Relaxed crystal structures

LaSnF7 (P21/c), relaxed in r2SCAN:
{"group": "P2_1/c", "cell": {"a": 9.32, "b": 5.746, "c": 12.536, "beta": 118.23}, "sites": [["La", "4e", 0.1889, 0.2409, 0.2645], ["Sn", "4e", 0.2734, 0.7446, 0.0424], ["F", "4e", 0.0342, 0.7387, 0.9484], ["F", "4e", 0.037, 0.6008, 0.7313], ["F", "4e", 0.2592, 0.5523, 0.1678], ["F", "4e", 0.2697, 0.0219, 0.1335], ["F", "4e", 0.2833, 0.0414, 0.4585], ["F", "4e", 0.2878, 0.5571, 0.4196], ["F", "4e", 0.4876, 0.2344, 0.363]]}

K2Hg3F8 (C2/m), relaxed in r2SCAN:
{"group": "C2/m", "cell": {"a": 12.489, "b": 7.181, "c": 6.011, "beta": 111.45}, "sites": [["K", "4i", 0.2816, 0, 0.8475], ["Hg", "2a", 0, 0, 0], ["Hg", "4h", 0, 0.258, 0.5], ["F", "4i", 0.1002, 0, 0.4249], ["F", "4i", 0.3973, 0, 0.5636], ["F", "8j", 0.1099, 0.212, 0.8977]]}

Rb3AuPb4 (Pmmn), relaxed in r2SCAN:
{"group": "Pmmn", "origin": 2, "cell": {"a": 7.182, "b": 13.408, "c": 6.896}, "sites": [["Rb", "2a", 0.25, 0.25, 0.0528], ["Rb", "4e", 0.25, 0.0001, 0.6753], ["Au", "2b", 0.25, 0.75, 0.8159], ["Pb", "4e", 0.25, 0.6292, 0.1674], ["Pb", "4f", 0.5213, 0.25, 0.5351]]}

Cs2Zn3F8 (C2/m), relaxed in r2SCAN:
{"group": "C2/m", "cell": {"a": 13.836, "b": 6.381, "c": 5.442, "beta": 108.24}, "sites": [["Cs", "4i", 0.275, 0, 0.8187], ["Zn", "2a", 0, 0, 0], ["Zn", "4h", 0, 0.2579, 0.5], ["F", "4i", 0.0821, 0, 0.3959], ["F", "4i", 0.4066, 0, 0.5122], ["F", "8j", 0.0784, 0.2157, 0.8716]]}

Cs2Zn3F8 (Cmmm), relaxed in r2SCAN:
{"group": "Cmmm", "cell": {"a": 21.314, "b": 4.326, "c": 4.037}, "sites": [["Cs", "4h", 0.3984, 0, 0.5], ["Zn", "2a", 0, 0, 0], ["Zn", "4g", 0.1968, 0, 0], ["F", "2b", 0.5, 0, 0], ["F", "2d", 0, 0, 0.5], ["F", "4g", 0.099, 0, 0], ["F", "4g", 0.2916, 0, 0], ["F", "4h", 0.1942, 0, 0.5]]}
